Relaxed crystal structures

GdSnI8O23F (P1), relaxed in r2SCAN+rVV10:
{"group": "P1", "cell": {"a": 10.491, "b": 6.099, "c": 8.585, "alpha": 90.69, "beta": 88.75, "gamma": 90.53}, "sites": [["Gd", "1a", -0.0072, 0.0021, -0.0056], ["Sn", "1a", 0.5063, -0.0018, 0.0002], ["I", "1a", 0.0171, 0.2993, 0.6474], ["I", "1a", 0.9811, 0.7028, 0.3519], ["I", "1a", 0.5007, 0.2826, 0.664], ["I", "1a", 0.4957, 0.7228, 0.3383], ["I", "1a", 0.2742, 0.2537, 0.2755], ["I", "1a", 0.7444, 0.7811, 0.7286], ["I", "1a", 0.7385, 0.2368, 0.2801], ["I", "1a", 0.2598, 0.7554, 0.7376], ["O", "1a", 0.0729, 0.274, 0.8449], ["O", "1a", 0.9296, 0.7265, 0.1532], ["O", "1a", 0.5624, 0.2622, 0.8654], ["O", "1a", 0.4415, 0.7366, 0.1349], ["O", "1a", 0.0893, 0.572, 0.6079], ["O", "1a", 0.9152, 0.4266, 0.388], ["O", "1a", 0.5655, 0.5534, 0.6192], ["O", "1a", 0.4158, 0.442, 0.3707], ["F", "1a", 0.1267, 0.0414, 0.2042], ["O", "1a", 0.8753, 0.9672, 0.7819], ["O", "1a", 0.5998, 0.0581, 0.2067], ["O", "1a", 0.3976, 0.9293, 0.8115], ["O", "1a", 0.1353, 0.1326, 0.5467], ["O", "1a", 0.8579, 0.8653, 0.4462], ["O", "1a", 0.6212, 0.1198, 0.5642], ["O", "1a", 0.3712, 0.8819, 0.4286], ["O", "1a", 0.1561, 0.7936, 0.9042], ["O", "1a", 0.8363, 0.2023, 0.1078], ["O", "1a", 0.6559, 0.813, 0.9187], ["O", "1a", 0.3571, 0.196, 0.0902], ["O", "1a", 0.18, 0.4748, 0.2179], ["O", "1a", 0.8217, 0.5311, 0.7692], ["O", "1a", 0.668, 0.4928, 0.2348], ["O", "1a", 0.3237, 0.495, 0.7837]]}

GdSnI8O23F (P1), relaxed in r2SCAN:
{"group": "P1", "cell": {"a": 10.551, "b": 6.228, "c": 8.664, "alpha": 90.04, "beta": 88.53, "gamma": 90.52}, "sites": [["Gd", "1a", -0.0072, 0.0036, -0.0068], ["Sn", "1a", 0.5061, -0.0015, 0], ["I", "1a", 0.0191, 0.3047, 0.6448], ["I", "1a", 0.9783, 0.7027, 0.3525], ["I", "1a", 0.502, 0.2853, 0.665], ["I", "1a", 0.4925, 0.7141, 0.3358], ["I", "1a", 0.2742, 0.2488, 0.2724], ["I", "1a", 0.7444, 0.7844, 0.7315], ["I", "1a", 0.7367, 0.2353, 0.2745], ["I", "1a", 0.2602, 0.7583, 0.7431], ["O", "1a", 0.0753, 0.2643, 0.8389], ["O", "1a", 0.9284, 0.7367, 0.1558], ["O", "1a", 0.563, 0.2569, 0.8643], ["O", "1a", 0.4401, 0.7416, 0.1348], ["O", "1a", 0.0892, 0.5728, 0.6099], ["O", "1a", 0.9114, 0.4339, 0.3883], ["O", "1a", 0.5671, 0.5491, 0.6186], ["O", "1a", 0.4143, 0.4399, 0.3672], ["F", "1a", 0.1309, 0.0404, 0.1993], ["O", "1a", 0.8717, 0.9695, 0.7859], ["O", "1a", 0.6035, 0.0548, 0.2014], ["O", "1a", 0.3939, 0.9331, 0.8162], ["O", "1a", 0.135, 0.1463, 0.5393], ["O", "1a", 0.859, 0.8641, 0.4486], ["O", "1a", 0.6181, 0.1229, 0.5642], ["O", "1a", 0.3715, 0.8704, 0.4285], ["O", "1a", 0.153, 0.7917, 0.9053], ["O", "1a", 0.8405, 0.2051, 0.1087], ["O", "1a", 0.6517, 0.8123, 0.9171], ["O", "1a", 0.3603, 0.196, 0.0906], ["O", "1a", 0.18, 0.4645, 0.2156], ["O", "1a", 0.8219, 0.5406, 0.773], ["O", "1a", 0.6652, 0.4841, 0.2277], ["O", "1a", 0.3251, 0.5044, 0.788]]}

GdSnMoI7O24 (P1), relaxed in r2SCAN+rVV10:
{"group": "P1", "cell": {"a": 10.504, "b": 5.954, "c": 8.406, "alpha": 88.67, "beta": 87.48, "gamma": 91.16}, "sites": [["Gd", "1a", -0.0276, -0.0585, -0.0176], ["Sn", "1a", 0.5038, 0.009, 0.0012], ["Mo", "1a", 1.0179, 0.3172, 0.6649], ["I", "1a", 0.9932, 0.6984, 0.3671], ["I", "1a", 0.5021, 0.3003, 0.6605], ["I", "1a", 0.4917, 0.7001, 0.3395], ["I", "1a", 0.2372, 0.1996, 0.2608], ["I", "1a", 0.758, 0.8539, 0.7083], ["I", "1a", 0.7384, 0.237, 0.2734], ["I", "1a", 0.2677, 0.7694, 0.7309], ["O", "1a", 0.0515, 0.2831, 0.8647], ["O", "1a", 0.9293, 0.6711, 0.1731], ["O", "1a", 0.5584, 0.2894, 0.8675], ["O", "1a", 0.4462, 0.7254, 0.127], ["O", "1a", 0.1107, 0.5657, 0.6145], ["O", "1a", 0.916, 0.433, 0.4619], ["O", "1a", 0.5814, 0.5683, 0.6136], ["O", "1a", 0.424, 0.4186, 0.3762], ["O", "1a", 0.1029, 0.0212, 0.1994], ["O", "1a", 0.8556, 1.1143, 0.741], ["O", "1a", 0.5987, 0.0708, 0.2043], ["O", "1a", 0.4111, 0.9304, 0.8023], ["O", "1a", 0.1025, 0.108, 0.574], ["O", "1a", 0.8716, 0.8858, 0.4444], ["O", "1a", 0.624, 0.1196, 0.5703], ["O", "1a", 0.3622, 0.8589, 0.4266], ["O", "1a", 0.1617, 0.8085, 0.9011], ["O", "1a", 0.8445, 0.1914, 0.1047], ["O", "1a", 0.6739, 0.8699, 0.9062], ["O", "1a", 0.3414, 0.179, 0.08], ["O", "1a", 0.1683, 0.4663, 0.2251], ["O", "1a", 0.8835, 0.6812, 0.7896], ["O", "1a", 0.6819, 0.5079, 0.2232], ["O", "1a", 0.3257, 0.4983, 0.7821]]}

GdSnI8O23Cl (P1), relaxed in r2SCAN+rVV10:
{"group": "P1", "cell": {"a": 10.453, "b": 6.108, "c": 10.327, "alpha": 90.59, "beta": 57.68, "gamma": 90.1}, "sites": [["Gd", "1a", 0.0072, 0.0037, -0.0034], ["Sn", "1a", 0.4944, -0.0282, 0.0081], ["I", "1a", 0.1899, 0.3135, -0.3494], ["I", "1a", 0.8465, -0.2803, 0.3438], ["I", "1a", 0.6988, 0.3194, -0.3972], ["I", "1a", 0.3151, -0.2982, 0.3477], ["I", "1a", 0.1241, 0.2032, 0.2686], ["I", "1a", 0.8779, -0.1992, -0.2646], ["I", "1a", 0.5992, 0.2182, 0.2735], ["I", "1a", 0.405, -0.2293, -0.2745], ["O", "1a", 0.1484, 0.2838, -0.1557], ["O", "1a", 0.8685, -0.2921, 0.1589], ["Cl", "1a", 0.6424, 0.3014, -0.1077], ["O", "1a", 0.3663, -0.2804, 0.1437], ["O", "1a", 0.2832, 0.5835, -0.3936], ["O", "1a", 0.7317, -0.5712, 0.4063], ["O", "1a", 0.7634, 0.5888, -0.3819], ["O", "1a", 0.2412, -0.5752, 0.375], ["O", "1a", 0.0125, 0.0195, 0.2182], ["O", "1a", 0.9849, -0.0274, -0.2097], ["O", "1a", 0.492, 0.0563, 0.2073], ["O", "1a", 0.5064, -0.0794, -0.1949], ["O", "1a", 0.3556, 0.1375, -0.4474], ["O", "1a", 0.6795, -0.1103, 0.4419], ["O", "1a", 0.8747, 0.1722, -0.4723], ["O", "1a", 0.1364, -0.1524, 0.4369], ["O", "1a", 0.2183, -0.2081, -0.1054], ["O", "1a", 0.7865, 0.1867, 0.105], ["O", "1a", 0.6955, -0.196, -0.0749], ["O", "1a", 0.303, 0.1591, 0.0807], ["O", "1a", 0.0718, 0.4485, 0.217], ["O", "1a", 0.9426, -0.456, -0.2431], ["O", "1a", 0.5597, 0.49, 0.2438], ["O", "1a", 0.4541, -0.5026, -0.255]]}

GdSnI8O23Cl (P1), relaxed in rev-vdW-DF2:
{"group": "P1", "cell": {"a": 10.471, "b": 6.151, "c": 10.381, "alpha": 90.04, "beta": 57.56, "gamma": 90.02}, "sites": [["Gd", "1a", 0.0059, 0.0012, -0.0045], ["Sn", "1a", 0.4944, -0.0282, 0.0073], ["I", "1a", 0.1913, 0.3154, -0.3484], ["I", "1a", 0.8425, -0.2854, 0.342], ["I", "1a", 0.6965, 0.3181, -0.392], ["I", "1a", 0.3151, -0.302, 0.3461], ["I", "1a", 0.1206, 0.202, 0.2697], ["I", "1a", 0.8828, -0.1991, -0.2692], ["I", "1a", 0.5982, 0.213, 0.2759], ["I", "1a", 0.4063, -0.2261, -0.2762], ["O", "1a", 0.1493, 0.2847, -0.1535], ["O", "1a", 0.8638, -0.2934, 0.1563], ["Cl", "1a", 0.6432, 0.3066, -0.1046], ["O", "1a", 0.3649, -0.2859, 0.1407], ["O", "1a", 0.2888, 0.5859, -0.3967], ["O", "1a", 0.7256, -0.5791, 0.4088], ["O", "1a", 0.7737, 0.5864, -0.3906], ["O", "1a", 0.2325, -0.5771, 0.3809], ["O", "1a", 0.009, 0.0169, 0.2179], ["O", "1a", 0.9897, -0.0218, -0.2154], ["O", "1a", 0.4896, 0.0455, 0.2107], ["O", "1a", 0.5102, -0.0681, -0.1997], ["O", "1a", 0.3586, 0.1382, -0.4456], ["O", "1a", 0.6724, -0.1178, 0.4419], ["O", "1a", 0.8707, 0.1607, -0.4681], ["O", "1a", 0.1371, -0.1485, 0.4348], ["O", "1a", 0.2183, -0.2066, -0.105], ["O", "1a", 0.7867, 0.1868, 0.1044], ["O", "1a", 0.6982, -0.1955, -0.0773], ["O", "1a", 0.3023, 0.1625, 0.0802], ["O", "1a", 0.0679, 0.4485, 0.217], ["O", "1a", 0.9463, -0.4545, -0.2407], ["O", "1a", 0.5559, 0.4839, 0.2441], ["O", "1a", 0.4563, -0.4976, -0.2503]]}

GdSnI8O23Cl (P1), relaxed in r2SCAN+rVV10:
{"group": "P1", "cell": {"a": 10.345, "b": 6.304, "c": 9.985, "alpha": 90.84, "beta": 58.32, "gamma": 90.11}, "sites": [["Sn", "1a", 0.0037, 0.0083, 0.0034], ["Gd", "1a", 0.4833, -0.0695, -0.0129], ["I", "1a", 0.1798, 0.2982, -0.3262], ["I", "1a", 0.8327, -0.2824, 0.3327], ["I", "1a", 0.68, 0.3584, -0.3698], ["I", "1a", 0.3205, -0.3275, 0.357], ["I", "1a", 0.107, 0.2311, 0.2776], ["I", "1a", 0.9088, -0.2088, -0.2792], ["I", "1a", 0.6118, 0.1946, 0.2618], ["I", "1a", 0.3938, -0.163, -0.2787], ["O", "1a", 0.1261, 0.2724, -0.1172], ["O", "1a", 0.883, -0.262, 0.1249], ["Cl", "1a", 0.6335, 0.3375, -0.1062], ["O", "1a", 0.3532, -0.3165, 0.1606], ["O", "1a", 0.2877, 0.5408, -0.3644], ["O", "1a", 0.739, -0.5476, 0.3786], ["O", "1a", 0.7968, 0.5945, -0.4056], ["O", "1a", 0.2236, -0.5858, 0.4052], ["O", "1a", -0.0008, 0.0643, 0.2074], ["O", "1a", 1.0114, -0.0504, -0.2027], ["O", "1a", 0.5125, 0.0134, 0.2028], ["O", "1a", 0.4783, 0.0608, -0.2324], ["O", "1a", 0.3433, 0.118, -0.4181], ["O", "1a", 0.6573, -0.1321, 0.423], ["O", "1a", 0.8248, 0.1582, -0.4487], ["O", "1a", 0.155, -0.1546, 0.4535], ["O", "1a", 0.2097, -0.1499, -0.0894], ["O", "1a", 0.8036, 0.1729, 0.0833], ["O", "1a", 0.7213, -0.1757, -0.1063], ["O", "1a", 0.2923, 0.1751, 0.11], ["O", "1a", 0.0676, 0.4823, 0.2274], ["O", "1a", 0.9559, -0.4626, -0.2412], ["O", "1a", 0.5621, 0.4411, 0.2148], ["O", "1a", 0.4716, -0.3437, -0.1967]]}

GdSnI8O23Cl (P1), relaxed in r2SCAN+rVV10:
{"group": "P1", "cell": {"a": 10.588, "b": 6.095, "c": 10.201, "alpha": 89.76, "beta": 57.21, "gamma": 89.88}, "sites": [["Gd", "1a", 0.012, -0.0414, -0.0136], ["Sn", "1a", 0.4987, -0.0022, 0], ["I", "1a", 0.1771, 0.3201, -0.3617], ["I", "1a", 0.8056, -0.3131, 0.3587], ["I", "1a", 0.68, 0.275, -0.3447], ["I", "1a", 0.3057, -0.2721, 0.347], ["I", "1a", 0.1158, 0.2237, 0.2537], ["I", "1a", 0.876, -0.2205, -0.2711], ["I", "1a", 0.5689, 0.2293, 0.3047], ["I", "1a", 0.3985, -0.24, -0.2697], ["O", "1a", 0.1578, 0.2448, -0.1803], ["O", "1a", 0.8308, -0.2589, 0.1701], ["O", "1a", 0.6267, 0.2539, -0.1367], ["O", "1a", 0.3716, -0.2604, 0.136], ["O", "1a", 0.2541, 0.5925, -0.3813], ["O", "1a", 0.7234, -0.5897, 0.3922], ["O", "1a", 0.7576, 0.5507, -0.3742], ["O", "1a", 0.2219, -0.5437, 0.3806], ["O", "1a", 0.0122, 0.0417, 0.2019], ["O", "1a", 0.9867, -0.0499, -0.2226], ["O", "1a", 0.4875, 0.0866, 0.2047], ["O", "1a", 0.5045, -0.095, -0.197], ["O", "1a", 0.3661, 0.1665, -0.4847], ["O", "1a", 0.637, -0.1482, 0.4711], ["O", "1a", 0.8545, 0.1251, -0.4347], ["O", "1a", 0.1359, -0.1132, 0.428], ["O", "1a", 0.2168, -0.2296, -0.0878], ["Cl", "1a", 0.8017, 0.2805, 0.0481], ["O", "1a", 0.695, -0.1883, -0.0795], ["O", "1a", 0.3055, 0.1822, 0.0743], ["O", "1a", 0.068, 0.476, 0.2024], ["O", "1a", 0.9358, -0.4785, -0.2351], ["O", "1a", 0.5247, 0.5051, 0.2914], ["O", "1a", 0.4457, -0.516, -0.2584]]}

GdSnI8O23Cl (P1), relaxed in r2SCAN+rVV10:
{"group": "P1", "cell": {"a": 6.295, "b": 9.568, "c": 9.949, "alpha": 65.3, "beta": 86.62, "gamma": 85.98}, "sites": [["Gd", "1a", 0.0004, 0.0001, 0], ["Sn", "1a", 0.03, 0.4831, 0.4742], ["I", "1a", 0.2625, 0.0879, 0.6085], ["I", "1a", 0.2869, 0.5798, 0.106], ["I", "1a", 0.3197, 0.6483, 0.6398], ["I", "1a", 0.4369, 0.1148, 0.1373], ["I", "1a", 0.7514, 0.7974, 0.8239], ["I", "1a", 0.7546, 0.3028, 0.323], ["I", "1a", 0.7616, 0.4061, 0.8325], ["I", "1a", 0.888, 0.8776, 0.3951], ["Cl", "1a", 0.0477, 0.2933, 0.0581], ["O", "1a", 0.0601, 0.8187, 0.5593], ["O", "1a", 0.0765, -0.0003, 0.7658], ["O", "1a", 0.0962, 0.4834, 0.2713], ["O", "1a", 0.0963, 0.9329, 0.2537], ["O", "1a", 0.2126, 0.7739, 0.0751], ["O", "1a", 0.2168, 0.2889, 0.5862], ["O", "1a", 0.2862, 0.6071, 0.478], ["O", "1a", 0.3542, 0.0768, 0.987], ["O", "1a", 0.5034, 0.0461, 0.705], ["O", "1a", 0.5041, 0.7965, 0.557], ["O", "1a", 0.5084, 0.2034, 0.3695], ["O", "1a", 0.5179, 0.6746, 0.8768], ["O", "1a", 0.521, 0.5476, 0.2104], ["O", "1a", 0.531, 0.4636, 0.7009], ["O", "1a", 0.5336, 0.3097, 0.0407], ["O", "1a", 0.7013, 0.0114, 0.1636], ["O", "1a", 0.7483, 0.8511, 0.9773], ["O", "1a", 0.7675, 0.3659, 0.4755], ["O", "1a", 0.7928, 0.2155, 0.8417], ["O", "1a", 0.8516, 0.6897, 0.3908], ["O", "1a", 0.9331, 0.132, 0.4076], ["O", "1a", 0.9551, 0.6429, 0.8839], ["O", "1a", 0.9636, 0.4878, 0.6779]]}
